Relaxed structures from a DFT study of one H2O molecule in amorphous SiBCN with 8% H (modelled as Si28B24N54C8H10)

They can include metastable forms, forms that only their symmetry keeps from distorting, and reference structures, such as a clean host or a free molecule. Many lattices were held, and may come from another functional. Learned potentials proposed many of the starting structures, and made any amorphous part.

A cell of the film with one added H2O (24 B, 8 C, 12 H, 54 N, 1 O and 28 Si atoms), relaxed in r2SCAN+rVV10:
127
Lattice="11.104 -0.0794 -0.009 -0.0814 11.1302 0.3757 -0.0096 0.3697 10.8631" pbc="T T T"
N 10.848 7.179 0.242
Si 5.894 3.82 0.303
N 5.571 5.476 0.286
C 2.434 7.526 0.463
N 9.041 8.943 0.545
N 3.801 10.135 0.498
N 10.725 3.289 0.735
B 8.073 7.824 0.706
N 2.215 4.768 0.771
N 10.895 10.333 1.126
H 5.447 5.819 1.246
B 2.151 6.132 1.248
Si 5.687 8.33 1.249
B 9.42 10.158 1.264
C 2.09 1.713 1.366
Si 3.866 2.243 1.378
Si 1.26 3.392 1.41
B 4.774 10.797 1.409
Si 2.882 8.997 1.584
N 8.9 0.028 1.763
Si 10.639 6.445 1.791
N 7.107 7.489 1.788
N 4.573 0.787 1.854
N 6.08 3.347 1.911
B 9.906 3.609 1.911
C 5.962 9.997 1.903
N 9.516 4.989 2.16
B 0.419 9.954 2.33
N 1.214 6.342 2.372
C 4.262 8.194 2.482
N 1.864 10.014 2.592
N 3.848 3.36 2.745
B 5.014 4.195 2.708
Si 2.032 0.53 2.824
N 9.863 7.481 2.813
Si 7.316 10.715 2.862
B 6.925 2.797 2.953
N 9.862 2.604 3.094
B 4.991 9.421 3.095
N 1.103 3.385 3.233
B 8.423 5.055 3.202
N 5.2 5.454 3.172
Si 9.978 0.106 3.251
B 0.136 2.308 3.323
B 9.528 8.771 3.34
N 0.426 0.954 3.469
N 10.597 9.676 3.452
Si 4.869 0.669 3.586
C 6.72 1.219 3.569
N 7.77 3.806 3.592
Si 7.275 7.453 3.581
Si 4.408 6.808 3.709
B 1.447 6.554 3.778
Si 2.713 2.944 3.939
C 8.09 9.07 3.869
B 9.787 6.595 3.96
N 3.147 1.206 4.059
N 8.382 6.17 4.155
N 4.851 10.089 4.39
N 2.788 6.549 4.501
N 5.818 7.543 4.549
N 8.884 0.107 4.612
Si 9.072 3.112 4.56
C 0.105 6.366 4.62
B 7.78 1.108 4.721
H 5.919 4.124 4.972
Si 0.588 4.574 5.145
B 8.065 9.95 5.116
N 2.275 3.888 5.317
Si 5.609 8.943 5.529
N 8.09 2.175 5.653
N 10.201 3.804 5.659
Si 2.823 5.432 5.843
N 5.909 3.609 5.862
H 0.748 9.184 6.126
N 7.05 9.73 6.106
B 7.278 3.22 6.272
Si 0.1 6.928 6.429
N 4.29 5.374 6.669
N 1.166 5.531 6.753
B 5.031 4.082 6.861
H 8.871 6.707 6.851
N 4.753 8.283 6.855
N 0.686 8.52 6.899
H 7.062 10.223 7.001
N 9.736 6.243 7.133
Si 9.614 4.503 7.203
N 7.945 4.013 7.337
H 8.143 1.135 7.4
H 4.097 8.884 7.359
Si 4.842 6.728 7.618
H 4.526 1.012 7.828
B 1 4.833 8.083
O 7.835 0.597 8.157
N 5.314 3.51 8.19
N 10.835 4.114 8.44
H 7.075 1.07 8.527
Si 6.743 4.482 8.527
N 6.275 6.194 8.464
Si 1.134 8.937 8.549
N 4.251 1.234 8.787
N 2.222 5.07 8.804
N 3.68 7.039 8.843
B 2.397 6.495 8.851
N 2.776 9.631 8.991
N 1.205 7.31 9.133
B 4.624 2.6 9.15
H 9.374 1.339 9.323
N 10.351 1.474 9.602
H 8.472 7.564 9.579
N 10.986 9.598 9.583
N 1.751 0.642 9.918
Si 10.954 3.081 9.887
Si 3.138 11.089 9.875
Si 3.677 8.352 9.954
N 1.549 3.043 10.076
N 7.225 3.943 10.083
Si 6.288 6.926 10.066
Si 2.753 4.271 10.194
N 7.923 7.341 10.408
N 5.359 8.389 10.405
Si 0.088 11.242 10.355
H 8.063 4.387 10.469
C 4.327 3.309 10.558
B 1.08 7.581 10.55
B 10.255 8.804 10.664
B 1.843 1.807 10.761

A cell of the film with one added H2O (24 B, 8 C, 12 H, 54 N, 1 O and 28 Si atoms), relaxed in r2SCAN+rVV10:
127
Lattice="11.104 -0.0794 -0.009 -0.0814 11.1302 0.3757 -0.0096 0.3697 10.8631" pbc="T T T"
Si 5.934 3.822 0.35
N 5.605 5.479 0.335
N 10.909 7.176 0.279
C 2.496 7.529 0.509
N 9.088 8.926 0.572
N 3.849 10.161 0.565
N 10.794 3.319 0.775
N 2.279 4.769 0.816
B 8.13 7.806 0.76
N 10.948 10.295 1.176
H 5.466 5.818 1.295
B 2.211 6.134 1.291
Si 5.748 8.349 1.292
B 9.476 10.121 1.314
C 2.142 1.728 1.397
Si 3.94 2.228 1.465
Si 1.322 3.407 1.474
B 4.804 10.823 1.514
Si 2.941 9.005 1.63
N 8.959 -0.003 1.801
Si 10.694 6.446 1.83
N 7.161 7.503 1.845
B 9.957 3.63 1.942
C 6.016 10.016 1.947
N 4.575 0.762 2.013
N 6.091 3.325 1.953
N 9.556 5.006 2.183
N 1.269 6.344 2.414
B 0.478 9.932 2.385
C 4.326 8.195 2.518
N 1.918 10.011 2.639
Si 2.083 0.541 2.841
N 3.881 3.359 2.823
B 5.046 4.19 2.76
N 9.912 7.479 2.851
Si 7.346 10.787 2.887
B 6.976 2.786 2.97
N 9.898 2.632 3.119
B 5.038 9.429 3.128
B 8.462 5.065 3.227
N 5.247 5.454 3.2
Si 10.038 0.082 3.285
B 0.164 2.313 3.347
N 1.135 3.396 3.292
B 9.588 8.76 3.405
N 0.457 0.961 3.461
N 10.662 9.658 3.511
C 6.817 1.225 3.562
N 7.799 3.823 3.608
Si 7.328 7.448 3.639
Si 4.463 6.807 3.745
Si 4.896 0.671 3.826
B 1.504 6.557 3.821
Si 2.733 2.931 3.998
B 9.842 6.593 4
C 8.162 9.044 3.963
N 3.119 1.21 4.109
N 8.44 6.164 4.2
N 4.893 10.055 4.427
N 2.848 6.549 4.544
N 8.954 0.107 4.647
Si 9.113 3.147 4.583
N 5.87 7.522 4.606
B 7.872 1.134 4.722
C 0.163 6.373 4.663
H 5.955 3.967 5.022
B 8.097 9.986 5.14
Si 0.642 4.576 5.177
N 2.324 3.89 5.372
Si 5.63 8.93 5.56
N 8.154 2.192 5.67
N 10.249 3.822 5.693
O 5.152 0.899 5.781
H 5.941 0.307 5.944
H 5.446 1.863 5.896
N 5.936 3.495 5.938
Si 2.883 5.431 5.887
N 6.994 9.884 6.128
H 0.813 9.192 6.17
B 7.36 3.193 6.345
Si 0.164 6.934 6.473
N 4.365 5.363 6.709
N 1.233 5.544 6.8
H 8.936 6.692 6.842
B 5.083 4.074 6.937
N 4.83 8.273 6.917
N 0.749 8.527 6.943
H 7.245 9.864 7.114
Si 9.675 4.509 7.243
N 9.795 6.251 7.177
N 7.998 4.026 7.382
H 4.188 8.883 7.43
Si 4.906 6.716 7.674
H 4.528 1.018 7.869
B 1.065 4.839 8.127
N 5.368 3.524 8.263
N 10.896 4.121 8.481
N 6.341 6.195 8.518
Si 6.809 4.482 8.591
Si 1.198 8.943 8.594
N 4.287 1.24 8.838
N 2.287 5.072 8.852
B 2.459 6.496 8.899
N 3.743 7.037 8.892
N 2.839 9.635 9.047
B 4.681 2.587 9.217
N 1.269 7.314 9.175
N -0.067 9.68 9.63
N 10.391 1.485 9.709
H 8.557 7.479 9.656
H 9.375 1.412 9.782
Si 11.025 3.102 9.938
Si 3.193 11.099 9.933
N 1.793 0.645 9.958
Si 3.737 8.353 10
N 1.615 3.041 10.09
Si 6.34 6.922 10.124
N 7.293 3.965 10.152
Si 2.818 4.262 10.242
N 5.425 8.398 10.447
Si 0.141 11.237 10.417
H 8.101 4.46 10.543
N 7.981 7.3 10.478
C 4.387 3.292 10.624
B 1.144 7.582 10.594
B 10.313 8.797 10.698
B 1.893 1.817 10.796

A cell of the film with one added H2O (24 B, 8 C, 12 H, 54 N, 1 O and 28 Si atoms), relaxed in r2SCAN+rVV10:
127
Lattice="10.8707 -0.2289 -0.0519 -0.2231 10.5665 0.1916 -0.0563 0.1841 11.2328" pbc="T T T"
H 7.149 0.14 0.102
H 8.844 4.292 0.082
N 10.808 -0.035 0.3
Si 4.983 7.115 0.445
N 2.239 1.033 0.613
H 3.017 3.35 0.637
N 3.246 4.342 0.646
Si 8.511 2.126 0.805
N 9.199 3.712 0.848
B 0.842 1.174 0.953
N 6.667 7.365 0.996
H 0.099 4.321 1.09
N 8.705 8.865 1.068
B 9.365 10.19 1.16
H 1.72 4.519 1.316
Si 5.706 2.999 1.548
N 3.838 6.808 1.623
N 8.986 0.704 1.68
N 7.005 1.976 1.684
N 4.17 10.137 1.697
O 0.818 4.479 1.769
Si 3.254 0.825 1.973
N 0.506 2.026 2.021
Si 3.96 5.125 2.078
B 9.217 4.255 2.227
Si 7.066 5.981 2.235
Si 7.567 8.45 2.34
N 4.333 2.191 2.484
C 5.787 4.622 2.48
N 8.65 5.486 2.576
Si 7.634 0.815 2.754
B 0.499 3.328 2.817
N 6.736 9.806 2.892
B 0.589 1.085 3.109
Si 5.039 9.668 3.126
N 9.932 3.439 3.153
Si 3.206 7.178 3.174
H 0.905 7.553 3.263
C 2.034 0.51 3.412
N 2.859 5.428 3.389
N 1.777 8.038 3.483
C 7.349 7.209 3.641
N 4.539 8.172 3.783
N 10.475 0.881 4.106
B 8.496 6.099 4.118
N 5.16 0.223 4.195
N 7.883 1.715 4.214
Si 4.729 1.844 4.194
C 1.47 3.215 4.194
B 2.281 1.907 4.282
Si 9.491 2.318 4.293
B 2.486 4.411 4.439
Si 6.223 4.504 4.451
Si 1.58 9.42 4.474
Si 5.827 7.408 4.639
N 5.223 5.838 4.904
N 9.742 6.616 4.86
N 7.815 4.992 4.993
H 10.387 5.83 4.982
N -0.035 9.474 5.141
B 0.108 0.317 5.271
N 3.36 1.809 5.267
C 5.756 2.885 5.29
H 4.992 10.324 5.297
B 7.089 1.994 5.416
B 0.638 2.555 5.617
N 3.255 4.512 5.635
B 4.03 5.76 5.674
N 10.16 2.837 5.821
Si 10.174 7.904 5.922
N 2.539 9.395 5.915
Si 2.829 0.487 6.261
N 6.085 8.078 6.257
C 0.978 1.129 6.383
Si 4.291 3.466 6.505
B 7.942 5.144 6.46
N 7.758 1.457 6.598
B 7.483 7.707 6.606
N 8.651 8.564 6.709
C 3.694 6.776 6.766
N 0.684 7.568 6.96
Si 2.39 8.027 7.011
Si 9.106 2.546 7.105
B 5.033 7.517 7.077
N 7.637 6.386 7.213
N 8.132 3.966 7.324
H 0.527 6.666 7.417
N 5.223 4.683 7.457
N 3.942 0.248 7.572
B 7.215 1.149 7.892
N 3.543 2.791 7.954
Si 0.349 0.762 8.134
B 4.292 5.746 8.084
Si 6.617 3.979 8.165
Si 8.59 9.264 8.319
Si 4.562 1.53 8.542
N 9.941 1.743 8.483
N 5.189 7.151 8.549
N 8.013 0.161 8.629
C 6.278 2.166 8.647
N 2.954 8.624 8.618
N 10.205 9.611 8.682
B 2.758 10.083 8.667
Si 6.974 6.667 8.807
H -0.021 9.055 8.81
B 2.95 3.691 8.935
N 1.83 0.315 9.038
N 3.397 5.063 9.223
B 8.784 1.252 9.295
B 4.162 8.122 9.255
N 6.96 5.099 9.522
N 7.782 8.083 9.476
N 2.072 2.977 9.821
N 4.186 0.883 10.131
B 6.722 2.442 10.128
Si 2.506 1.343 10.211
N 8.088 2.003 10.381
H 1.583 3.512 10.528
B 5.996 4.786 10.544
B 3.748 5.129 10.622
N 4.447 8.546 10.61
N 5.032 5.793 10.945
N 5.906 3.408 11.008
Si 7.427 8.71 11.072
N 6.37 10.079 11.178
H 0.081 10.249 11.165
Si 4.671 10.167 11.26

A cell of the film with one added H2O (24 B, 8 C, 12 H, 54 N, 1 O and 28 Si atoms), relaxed in r2SCAN+rVV10:
127
Lattice="10.8707 -0.2289 -0.0519 -0.2231 10.5665 0.1916 -0.0563 0.1841 11.2328" pbc="T T T"
H 7.133 0.142 0.108
H 8.964 4.273 0.061
N 10.809 0.007 0.337
Si 4.985 7.104 0.446
N 2.234 1.049 0.614
N 3.297 4.315 0.623
H 2.543 3.651 0.739
Si 8.48 2.139 0.794
N 9.205 3.679 0.856
B 0.848 1.217 0.965
N 6.679 7.362 0.985
N 8.703 8.897 1.062
B 9.357 10.223 1.177
Si 5.672 3 1.525
N 3.852 6.823 1.64
N 8.996 0.746 1.702
N 6.962 1.952 1.663
N 4.172 10.143 1.695
Si 3.264 0.837 1.964
N 0.59 2.119 2.034
Si 3.917 5.125 2.042
B 9.307 4.276 2.178
Si 7.086 5.961 2.215
Si 7.573 8.445 2.331
N 4.322 2.188 2.499
C 5.777 4.621 2.462
N 8.681 5.48 2.559
Si 7.622 0.825 2.748
N 6.747 9.803 2.89
B 0.475 3.162 3.024
B 0.633 1.093 3.12
Si 5.045 9.667 3.121
N 10.042 3.537 3.187
Si 3.207 7.17 3.18
H 0.904 7.529 3.289
C 2.053 0.494 3.412
N 2.803 5.402 3.359
N 1.775 8.023 3.494
C 7.357 7.196 3.626
N 4.538 8.18 3.79
N 10.478 0.889 4.07
B 8.511 6.095 4.106
N 5.196 0.225 4.194
Si 4.743 1.836 4.192
N 7.899 1.771 4.186
B 2.313 1.861 4.313
Si 9.5 2.36 4.287
C 1.48 3.156 4.285
B 2.483 4.396 4.435
Si 6.214 4.508 4.421
Si 1.581 9.404 4.479
Si 5.832 7.407 4.626
N 5.212 5.84 4.88
N 9.746 6.611 4.866
N 7.812 4.983 4.979
H 10.381 5.822 5.016
N -0.045 9.476 5.126
B 0.102 0.317 5.253
N 3.389 1.776 5.287
C 5.757 2.895 5.279
H 5.043 10.324 5.293
B 7.089 2.018 5.397
N 3.263 4.505 5.618
B 0.653 2.556 5.673
B 4.028 5.759 5.665
N 10.162 2.82 5.828
Si 10.179 7.9 5.93
N 2.534 9.381 5.92
Si 2.837 0.461 6.277
N 6.086 8.066 6.251
C 0.973 1.113 6.387
B 7.934 5.141 6.445
Si 4.294 3.461 6.498
N 7.743 1.451 6.572
B 7.484 7.702 6.6
N 8.65 8.562 6.708
C 3.688 6.771 6.76
N 0.667 7.579 6.984
Si 2.37 8.01 7.023
Si 9.089 2.522 7.093
B 5.028 7.51 7.07
N 7.64 6.379 7.207
N 8.137 3.964 7.326
N 5.22 4.682 7.442
H 0.463 6.737 7.544
N 3.939 0.23 7.592
B 7.201 1.143 7.872
N 3.537 2.783 7.941
Si 0.343 0.743 8.142
B 4.281 5.738 8.08
Si 6.605 3.979 8.158
Si 8.581 9.257 8.317
Si 4.555 1.527 8.544
N 9.93 1.737 8.475
H 9.632 4.883 8.486
N 5.182 7.147 8.543
N 7.999 0.16 8.607
C 6.272 2.163 8.63
N 2.941 8.61 8.627
N 10.188 9.607 8.707
B 2.748 10.068 8.683
O 10.543 5.072 8.782
Si 6.964 6.668 8.802
B 2.942 3.692 8.919
H -0.044 9.047 8.855
N 1.824 0.313 9.048
H 0.057 4.422 8.98
N 3.395 5.052 9.209
B 8.768 1.244 9.286
B 4.154 8.112 9.257
N 6.953 5.099 9.509
N 7.77 8.085 9.469
N 2.03 2.985 9.787
N 4.178 0.894 10.138
B 6.715 2.436 10.114
Si 2.498 1.363 10.212
N 8.079 1.992 10.37
H 1.562 3.533 10.5
B 5.993 4.78 10.537
B 3.732 5.102 10.623
N 4.447 8.54 10.609
N 5.912 3.401 10.989
N 5.024 5.775 10.952
Si 7.426 8.716 11.066
N 6.364 10.082 11.17
H 0.097 10.289 11.215
Si 4.665 10.165 11.256

A cell of the film with one added H2O (24 B, 8 C, 12 H, 54 N, 1 O and 28 Si atoms), relaxed in r2SCAN+rVV10:
127
Lattice="10.8707 -0.2289 -0.0519 -0.2231 10.5665 0.1916 -0.0563 0.1841 11.2328" pbc="T T T"
H 7.143 0.14 0.085
H 8.921 4.271 0.069
N 10.855 -0.062 0.394
Si 4.985 7.102 0.447
H 1.676 7.715 0.51
N 2.249 1.055 0.616
N 3.277 4.323 0.614
H 2.53 3.648 0.714
Si 8.486 2.133 0.788
N 9.204 3.679 0.851
B 0.862 1.193 0.977
N 6.673 7.359 0.986
N 8.702 8.885 1.073
B 9.377 10.202 1.193
Si 5.679 3.002 1.524
N 3.824 6.83 1.626
N 9 0.74 1.69
N 6.969 1.956 1.661
N 4.179 10.142 1.695
Si 3.273 0.839 1.964
N 0.59 2.116 2.028
Si 3.906 5.124 2.032
B 9.308 4.274 2.174
Si 7.085 5.962 2.213
Si 7.572 8.448 2.336
N 4.33 2.189 2.499
C 5.771 4.628 2.456
N 8.679 5.478 2.555
Si 7.633 0.829 2.744
N 6.752 9.808 2.898
B 0.481 3.161 3.016
B 0.632 1.094 3.119
Si 5.051 9.67 3.122
N 10.05 3.54 3.181
Si 3.212 7.17 3.187
H 0.904 7.516 3.329
C 2.057 0.499 3.413
N 2.804 5.404 3.358
N 1.777 8.023 3.498
C 7.358 7.196 3.624
N 4.545 8.177 3.782
N 10.48 0.894 4.073
B 8.512 6.097 4.1
N 5.19 0.223 4.197
Si 4.749 1.838 4.192
N 7.905 1.779 4.182
B 2.318 1.864 4.311
Si 9.506 2.37 4.289
C 1.485 3.159 4.28
B 2.485 4.397 4.435
Si 6.22 4.51 4.421
Si 1.585 9.412 4.479
Si 5.837 7.406 4.624
N 5.214 5.842 4.88
N 9.75 6.621 4.853
N 7.818 4.991 4.976
H 10.393 5.836 4.988
N -0.037 9.484 5.135
B 0.107 0.327 5.257
N 3.393 1.784 5.286
C 5.762 2.898 5.277
H 5.036 10.323 5.297
B 7.099 2.024 5.397
N 3.263 4.51 5.62
B 0.657 2.562 5.672
B 4.033 5.76 5.666
N 10.17 2.833 5.829
Si 10.174 7.91 5.923
N 2.538 9.389 5.922
N 6.09 8.07 6.246
Si 2.839 0.473 6.279
C 0.977 1.122 6.387
B 7.941 5.144 6.446
Si 4.3 3.463 6.496
N 7.754 1.456 6.569
B 7.488 7.706 6.598
N 8.654 8.566 6.707
C 3.694 6.776 6.761
N 0.681 7.566 6.953
Si 2.381 8.019 7.014
Si 9.097 2.542 7.103
B 5.036 7.513 7.068
N 7.641 6.385 7.203
N 8.127 3.965 7.311
N 5.221 4.688 7.442
H 0.507 6.684 7.44
N 3.955 0.227 7.583
B 7.206 1.146 7.864
N 3.546 2.782 7.938
Si 0.346 0.75 8.145
B 4.28 5.736 8.076
Si 6.612 3.983 8.155
Si 8.588 9.259 8.321
Si 4.564 1.527 8.541
N 9.929 1.734 8.471
N 5.194 7.161 8.542
N 7.995 0.157 8.6
C 6.278 2.166 8.626
N 2.936 8.611 8.641
N 10.192 9.617 8.708
B 2.76 10.083 8.676
Si 6.979 6.668 8.801
B 2.94 3.687 8.914
N 1.836 0.322 9.031
H -0.061 9.089 9.041
N 3.387 5.056 9.201
B 8.769 1.241 9.279
B 4.178 8.117 9.254
N 6.95 5.102 9.511
N 7.786 8.081 9.474
N 2.042 2.977 9.782
N 4.182 0.885 10.13
B 6.719 2.437 10.11
Si 2.5 1.359 10.211
H 1.772 8.298 10.263
N 8.079 1.986 10.367
H 1.506 3.52 10.451
B 5.989 4.78 10.534
B 3.724 5.102 10.616
N 4.445 8.538 10.61
N 5.911 3.401 10.987
N 5.015 5.774 10.951
O 1.141 8.314 11.009
Si 7.436 8.71 11.071
N 6.369 10.074 11.168
Si 4.671 10.166 11.256
H 0.178 10.155 11.374

A cell of the film with one added H2O (24 B, 8 C, 12 H, 54 N, 1 O and 28 Si atoms), relaxed in r2SCAN+rVV10:
127
Lattice="10.8707 -0.2289 -0.0519 -0.2231 10.5665 0.1916 -0.0563 0.1841 11.2328" pbc="T T T"
H 7.131 0.144 0.094
H 8.91 4.261 0.081
N 10.805 0.013 0.338
Si 4.985 7.098 0.444
N 2.232 1.04 0.621
N 3.299 4.316 0.626
H 2.529 3.667 0.731
Si 8.469 2.122 0.796
N 9.191 3.664 0.861
B 0.849 1.22 0.97
N 6.685 7.36 0.984
H 10.304 7.708 1.107
N 8.704 8.896 1.053
B 9.353 10.232 1.177
Si 5.669 2.993 1.526
O -0.009 7.223 1.52
N 3.867 6.821 1.645
N 8.994 0.741 1.712
N 6.956 1.941 1.668
N 4.173 10.141 1.702
H 10.187 6.435 1.911
Si 3.264 0.836 1.972
N 0.586 2.125 2.035
Si 3.916 5.126 2.048
B 9.293 4.245 2.183
Si 7.08 5.953 2.219
Si 7.561 8.442 2.329
N 4.322 2.187 2.504
C 5.781 4.613 2.466
N 8.687 5.473 2.55
Si 7.619 0.822 2.76
H 1.007 7.77 2.857
N 6.747 9.799 2.893
B 0.474 3.164 3.03
B 0.634 1.102 3.127
Si 5.044 9.662 3.128
N 10.035 3.531 3.195
Si 3.213 7.184 3.179
C 2.053 0.51 3.42
N 2.815 5.409 3.368
N 1.811 8.073 3.449
C 7.362 7.188 3.623
N 4.556 8.173 3.799
N 10.481 0.894 4.078
B 8.507 6.09 4.12
N 5.202 0.225 4.197
Si 4.745 1.836 4.197
N 7.901 1.769 4.195
B 2.314 1.871 4.316
Si 9.501 2.358 4.304
C 1.48 3.166 4.29
B 2.488 4.403 4.439
Si 6.22 4.499 4.428
Si 1.589 9.406 4.465
Si 5.842 7.4 4.631
N 5.225 5.833 4.888
H 10.433 5.864 4.923
N 9.737 6.612 4.864
N 7.82 4.978 4.979
N -0.035 9.482 5.129
B 0.11 0.321 5.259
N 3.391 1.78 5.29
C 5.762 2.89 5.287
H 5.057 10.327 5.298
B 7.094 2.013 5.41
N 3.268 4.504 5.623
B 0.658 2.558 5.682
B 4.038 5.754 5.666
N 10.168 2.822 5.841
Si 10.18 7.904 5.91
N 2.54 9.381 5.911
Si 2.839 0.461 6.275
N 6.096 8.063 6.254
C 0.979 1.114 6.393
Si 4.298 3.458 6.504
B 7.946 5.132 6.45
N 7.752 1.441 6.58
B 7.492 7.694 6.603
N 8.658 8.555 6.704
C 3.698 6.767 6.759
N 0.683 7.568 6.952
Si 2.39 8.014 7.011
Si 9.096 2.529 7.113
B 5.037 7.505 7.072
N 7.644 6.372 7.207
N 8.126 3.951 7.314
N 5.223 4.677 7.45
H 0.512 6.676 7.423
N 3.938 0.226 7.593
B 7.205 1.133 7.876
N 3.542 2.779 7.946
Si 0.347 0.742 8.147
B 4.285 5.732 8.084
Si 6.612 3.971 8.159
Si 8.588 9.25 8.313
Si 4.556 1.522 8.546
N 9.93 1.721 8.483
N 5.189 7.143 8.545
N 7.999 0.144 8.613
C 6.275 2.153 8.632
N 2.945 8.606 8.623
N 10.197 9.597 8.705
B 2.749 10.064 8.685
Si 6.971 6.654 8.8
B 2.942 3.687 8.924
H -0.032 9.041 8.852
N 1.826 0.304 9.055
N 3.391 5.052 9.211
B 8.77 1.23 9.29
B 4.158 8.108 9.256
N 6.958 5.089 9.514
N 7.779 8.074 9.469
N 2.043 2.975 9.793
N 4.179 0.887 10.141
B 6.714 2.427 10.115
Si 2.5 1.359 10.218
N 8.075 1.974 10.375
H 1.512 3.52 10.464
B 5.995 4.772 10.537
B 3.732 5.101 10.626
N 4.45 8.535 10.61
N 5.913 3.393 10.991
N 5.028 5.77 10.951
Si 7.414 8.715 11.053
N 6.359 10.077 11.176
H 0.094 10.309 11.2
Si 4.659 10.16 11.263

A cell of the film with one added H2O (24 B, 8 C, 12 H, 54 N, 1 O and 28 Si atoms), relaxed in r2SCAN+rVV10:
127
Lattice="10.8707 -0.2289 -0.0519 -0.2231 10.5665 0.1916 -0.0563 0.1841 11.2328" pbc="T T T"
H 8.897 4.237 0.135
H 7.136 0.115 0.161
N 10.826 -0.043 0.427
Si 4.983 7.081 0.5
N 2.24 1.028 0.68
N 3.273 4.312 0.682
H 2.558 3.603 0.779
Si 8.48 2.098 0.853
N 9.198 3.647 0.913
B 0.854 1.187 1.034
N 6.676 7.336 1.043
N 8.697 8.869 1.128
H 0.777 6.209 1.277
B 9.365 10.187 1.251
O 0.212 6.99 1.372
Si 5.679 2.976 1.587
N 6.967 1.927 1.727
H 10.234 6.435 1.685
N 3.854 6.802 1.698
N 9 0.715 1.767
N 4.178 10.124 1.759
Si 3.269 0.818 2.029
N 0.584 2.107 2.088
Si 3.916 5.105 2.104
B 9.293 4.236 2.235
Si 7.081 5.943 2.271
Si 7.565 8.428 2.393
C 5.782 4.598 2.521
N 4.327 2.172 2.559
N 8.694 5.471 2.591
Si 7.628 0.804 2.816
H 1.013 7.738 2.939
N 6.749 9.784 2.963
B 0.472 3.145 3.083
B 0.633 1.087 3.182
N 10.035 3.519 3.247
Si 3.22 7.169 3.239
Si 5.047 9.648 3.187
N 2.806 5.393 3.421
C 2.054 0.496 3.477
N 1.812 8.058 3.51
C 7.36 7.171 3.682
N 4.558 8.156 3.854
N 10.481 0.881 4.135
B 8.511 6.08 4.169
N 5.19 0.206 4.258
Si 4.746 1.82 4.254
N 7.902 1.754 4.251
C 1.478 3.149 4.345
B 2.314 1.856 4.374
Si 9.501 2.347 4.36
B 2.483 4.385 4.495
Si 6.222 4.484 4.483
Si 1.587 9.396 4.525
Si 5.844 7.382 4.69
N 5.223 5.816 4.942
N 9.74 6.603 4.914
N 7.824 4.963 5.029
H 10.436 5.855 4.972
N -0.036 9.47 5.185
B 0.109 0.308 5.317
N 3.391 1.768 5.349
C 5.763 2.874 5.342
H 5.037 10.307 5.358
B 7.095 1.997 5.466
B 0.656 2.542 5.739
N 3.266 4.488 5.677
B 4.037 5.737 5.723
N 10.167 2.809 5.898
Si 10.179 7.89 5.968
N 2.54 9.366 5.968
Si 2.839 0.447 6.333
N 6.095 8.046 6.312
C 0.978 1.1 6.451
B 7.947 5.117 6.504
N 7.751 1.425 6.636
Si 4.296 3.44 6.558
B 7.491 7.677 6.66
C 3.697 6.751 6.814
N 8.657 8.538 6.762
N 0.684 7.551 7.003
B 5.037 7.488 7.13
Si 2.389 7.998 7.066
Si 9.095 2.512 7.169
N 7.643 6.355 7.263
N 8.124 3.935 7.368
N 5.22 4.66 7.505
H 0.512 6.659 7.474
N 3.939 0.209 7.648
B 7.205 1.116 7.931
N 3.542 2.761 8.001
B 4.283 5.715 8.139
Si 0.346 0.724 8.207
Si 6.61 3.955 8.214
Si 8.588 9.23 8.375
N 9.928 1.705 8.539
Si 4.557 1.504 8.603
N 5.187 7.124 8.602
N 7.998 0.127 8.668
C 6.275 2.137 8.69
N 2.945 8.588 8.677
B 2.75 10.046 8.74
N 10.195 9.582 8.763
Si 6.972 6.638 8.859
B 2.94 3.666 8.978
H -0.035 9.032 8.951
N 1.827 0.285 9.111
B 8.768 1.212 9.345
N 3.386 5.033 9.264
B 4.157 8.091 9.312
N 7.78 8.055 9.53
N 6.953 5.072 9.572
N 2.043 2.953 9.849
N 4.181 0.867 10.197
B 6.715 2.409 10.174
Si 2.501 1.336 10.275
N 8.076 1.957 10.432
H 1.509 3.495 10.52
B 5.988 4.754 10.594
B 3.725 5.083 10.679
N 4.444 8.517 10.666
N 5.019 5.751 11.008
N 5.91 3.375 11.051
Si 7.429 8.689 11.125
N 6.364 10.052 11.233
Si 4.665 10.141 11.318
H 0.123 10.221 11.333
